Relaxed structures from a DFT study of interstitial N in Ga2O3 (C2/m)

They can include metastable forms, forms that only their symmetry keeps from distorting, and reference structures, such as a clean host or a free molecule. Many lattices were held, and may come from another functional. Learned potentials proposed many of the starting structures, and made any amorphous part.

A supercell with the defect (68 Ga, 1 N and 102 O atoms, charge +3), relaxed in r2SCAN:
171
Lattice="-3.3507 -4.5598 -11.2842 -1.3888 -12.1593 5.641 -10.8679 6.0797 -5.6454" pbc="T T T"
Ga -13.485 1.511 -15.257
O -13.058 -4.579 -13.511
O -13.046 -1.547 -13.504
O -13.037 1.503 -13.476
Ga -10.165 -3.062 -12.96
Ga -10.138 -0.042 -13.004
O -9.157 -1.551 -12.662
Ga -13.407 -3.068 -12.354
Ga -13.428 -0.048 -12.372
Ga -13.413 -6.091 -12.349
Ga -7.314 -4.444 -12.187
O -11.508 -6.088 -11.657
O -11.506 -3.067 -11.665
O -11.509 -0.066 -11.72
O -5.411 -4.541 -11.56
O -7.451 -6.073 -10.995
O -13.568 -1.523 -10.956
O -13.56 -7.608 -10.947
O -13.573 -4.573 -10.95
O -7.455 -3.006 -10.877
Ga -11.638 1.343 -10.441
Ga -11.676 -7.606 -10.257
Ga -11.682 -4.579 -10.276
Ga -11.695 -1.569 -10.268
Ga -11.663 -10.646 -10.249
Ga -5.558 -6.07 -10.153
Ga -5.55 -3.019 -10.182
O -9.763 -7.6 -9.934
O -3.638 -6.083 -9.901
O -9.765 -4.552 -9.941
O -9.798 -1.497 -9.919
O -9.842 1.549 -9.868
Ga -8.805 -9.131 -9.582
Ga -8.787 -6.075 -9.625
Ga -8.813 -3.015 -9.59
Ga -8.793 0.018 -9.614
O -12.042 -12.176 -9.11
O -12.025 -9.126 -9.085
O -12.032 -6.086 -9.096
O -12.048 -3.062 -9.113
O -5.921 -1.5 -9.081
O -12.061 0.008 -9.129
O -5.95 -7.587 -9.039
O -5.942 -4.55 -9.039
O -8.298 0.005 -7.852
O -8.293 -12.152 -7.843
O -8.342 -9.113 -7.816
O -8.345 -6.077 -7.846
O -8.331 -3.028 -7.828
Ga -11.539 -3.013 -7.364
Ga -5.442 -10.645 -7.278
Ga -11.533 -9.143 -7.331
Ga -5.451 -7.602 -7.269
Ga -11.538 -6.07 -7.342
Ga -5.458 -4.556 -7.266
Ga -5.477 -1.513 -7.316
Ga -11.606 0.012 -7.343
O -10.565 1.513 -7.079
Ga -11.485 3.053 -7.059
O -4.457 -12.176 -7.025
O -10.584 -10.669 -6.981
O -4.448 -9.121 -7.018
O -10.606 -7.603 -6.956
O -4.452 -6.075 -7.004
O -10.592 -4.543 -6.99
O -4.458 -3.026 -7.005
O -10.583 -1.487 -7.047
O -10.48 4.566 -6.936
Ga -8.649 -13.649 -6.675
Ga -8.663 -10.639 -6.669
Ga -8.673 -7.591 -6.667
Ga -8.677 -4.555 -6.679
Ga -2.557 -3.055 -6.733
Ga -8.683 -1.506 -6.682
Ga -8.64 1.516 -6.692
O -6.774 -13.678 -5.993
O -6.782 -10.63 -5.983
O -12.874 -9.162 -5.962
O -6.791 -7.589 -5.977
O -12.877 -6.048 -5.97
O -6.804 -4.563 -5.984
O -6.783 -1.525 -5.987
O -6.768 1.515 -5.996
O -2.665 -1.526 -5.364
O -8.845 -12.142 -5.277
O -8.851 -9.112 -5.268
O -8.858 -6.08 -5.276
O -2.663 -4.519 -5.254
O -8.869 -3.046 -5.279
O -8.847 0 -5.299
O -8.816 3.022 -5.298
Ga -12.996 -7.602 -4.821
Ga -6.938 -12.141 -4.595
Ga -6.947 -9.112 -4.58
Ga -6.945 -6.074 -4.581
Ga -6.989 -3.051 -4.593
Ga -6.975 0.005 -4.597
Ga -6.915 3.018 -4.604
O -5.021 -15.215 -4.272
O -5.031 -12.163 -4.257
O -5.033 -9.113 -4.268
O -5.023 -6.058 -4.268
O -5.058 -3.073 -4.278
O -11.187 -1.53 -4.29
Ga -4.146 -1.523 -4.269
O -5.052 0.029 -4.268
O -11.163 1.528 -4.306
O -11.226 -7.6 -4.185
O -11.239 -4.594 -4.225
Ga -4.027 -13.682 -4.002
Ga -4.038 -10.635 -3.998
Ga -10.169 -9.115 -3.967
Ga -4.04 -7.59 -4.007
Ga -10.169 -6.085 -3.965
Ga -10.203 -3.053 -3.977
Ga -10.185 -0.008 -3.995
Ga -10.139 3.03 -3.987
Ga -4.011 -4.56 -3.943
O -7.297 -10.635 -3.43
O -7.296 -7.59 -3.428
O -7.31 -4.559 -3.427
O -7.3 -1.521 -3.446
O -7.304 1.514 -3.439
O -1.469 -2.655 -3.18
O -3.367 -1.519 -2.474
N -1.979 -1.517 -2.471
O -3.526 -13.689 -2.223
O -3.561 -10.636 -2.211
O -9.68 -9.124 -2.208
O -3.554 -7.58 -2.234
O -9.682 -6.075 -2.204
O -3.543 -4.534 -2.166
O -9.697 -3.048 -2.22
O -3.534 1.504 -2.163
Ga -6.829 -10.64 -1.661
Ga -6.8 -7.59 -1.666
Ga -6.808 -4.553 -1.668
Ga -6.836 -1.526 -1.677
O -5.841 -12.172 -1.352
O -5.825 -9.124 -1.364
O -5.81 -6.068 -1.367
O -11.951 -4.54 -1.421
O -5.782 -3.02 -1.422
O -5.783 -0.029 -1.424
Ga -3.941 -12.152 -1.106
Ga -3.937 -9.088 -1.102
Ga -9.969 -7.602 -1.042
Ga -3.915 -6.094 -1.045
Ga -10.02 -4.553 -1.05
Ga -3.961 -3.14 -0.9
O -2.036 -9.066 -0.435
O -8.129 -7.603 -0.356
O -2.04 -6.059 -0.356
O -8.136 -4.553 -0.361
O -2.065 -3.043 -0.275
O -4.084 -7.606 0.341
O -4.047 -10.689 0.385
O -10.199 -6.064 0.355
O -4.102 -4.582 0.41
Ga -2.164 -10.471 0.847
Ga -2.214 -7.551 1.042
Ga -2.208 -4.559 1.113
O -6.395 -9.137 1.387
O -6.42 -6.097 1.387
Ga -5.391 -10.643 1.699
Ga -5.409 -7.608 1.663
O -2.576 -9.13 2.162
O -2.573 -6.076 2.229
O -2.858 -12.539 2.458
Ga -2.122 -9.115 3.949
Ga -2.004 -12.159 4.221
